Relaxed crystal structures

TlOBr (Pmmn), relaxed in HSE06+D3:
{"group": "Pmmn", "origin": 2, "cell": {"a": 3.763, "b": 4.1, "c": 8.598}, "sites": [["Tl", "2a", 0.25, 0.25, 0.1247], ["Br", "2b", 0.25, 0.75, 0.6478], ["O", "2b", 0.25, 0.75, 0.0378]]}

InOBr (Pmmn), relaxed in HSE06+D3:
{"group": "Pmmn", "origin": 2, "cell": {"a": 3.616, "b": 4.025, "c": 8.542}, "sites": [["In", "2a", 0.25, 0.25, 0.116], ["Br", "2b", 0.25, 0.75, 0.6572], ["O", "2b", 0.25, 0.75, 0.0382]]}

InOCl (Pmmn), relaxed in HSE06+D3:
{"group": "Pmmn", "origin": 2, "cell": {"a": 3.521, "b": 4.051, "c": 7.984}, "sites": [["In", "2a", 0.25, 0.25, 0.1244], ["Cl", "2b", 0.25, 0.75, 0.6518], ["O", "2b", 0.25, 0.75, 0.0458]]}

TlOCl (Pmmn), relaxed in HSE06+D3:
{"group": "Pmmn", "origin": 2, "cell": {"a": 3.673, "b": 4.134, "c": 8.007}, "sites": [["Tl", "2a", 0.25, 0.25, 0.1335], ["Cl", "2b", 0.25, 0.75, 0.6406], ["O", "2b", 0.25, 0.75, 0.0457]]}

TiO2 (Pmmn), relaxed in HSE06+D3:
{"group": "Pmmn", "origin": 2, "cell": {"a": 3, "b": 3.686, "c": 5.796}, "sites": [["Ti", "2a", 0.25, 0.25, 0.1896], ["O", "2b", 0.25, 0.75, 0.638], ["O", "2b", 0.25, 0.75, 0.084]]}

PbO2 (P42/nmc), relaxed in HSE06+D3:
{"group": "P4_2/nmc", "origin": 2, "cell": {"a": 3.668, "c": 5.569}, "sites": [["Pb", "2a", 0.75, 0.25, 0.75], ["O", "4d", 0.25, 0.25, 0.0662]]}

SnO2 (P42/nmc), relaxed in HSE06+D3:
{"group": "P4_2/nmc", "origin": 2, "cell": {"a": 3.518, "c": 5.365}, "sites": [["Sn", "2a", 0.75, 0.25, 0.75], ["O", "4d", 0.25, 0.25, 0.0718]]}

GeO2 (Pmmn), relaxed in HSE06+D3:
{"group": "Pmmn", "origin": 2, "cell": {"a": 2.908, "b": 3.497, "c": 5.994}, "sites": [["Ge", "2a", 0.25, 0.25, 0.1919], ["O", "2b", 0.25, 0.75, 0.6447], ["O", "2b", 0.25, 0.75, 0.0813]]}

HgBrCl (Pmmn), relaxed in HSE06+D3:
{"group": "Pmmn", "origin": 2, "cell": {"a": 4.213, "b": 4.132, "c": 10.232}, "sites": [["Hg", "2a", 0.25, 0.25, 0.2329], ["Br", "2b", 0.25, 0.75, 0.6143], ["Cl", "2b", 0.25, 0.75, 0.0937]]}

CuOCl (Pmmn), relaxed in HSE06+D3:
{"group": "Pmmn", "origin": 2, "cell": {"a": 3.133, "b": 3.805, "c": 7.514}, "sites": [["Cu", "2a", 0.25, 0.25, 0.1097], ["Cl", "2b", 0.25, 0.75, 0.6704], ["O", "2b", 0.25, 0.75, 0.0578]]}

TlOCl (Pmmn), relaxed in r2SCAN+rVV10:
{"group": "Pmmn", "origin": 2, "cell": {"a": 3.684, "b": 4.201, "c": 8.101}, "sites": [["Tl", "2a", 0.25, 0.25, 0.1316], ["Cl", "2b", 0.25, 0.75, 0.6414], ["O", "2b", 0.25, 0.75, 0.0454]]}
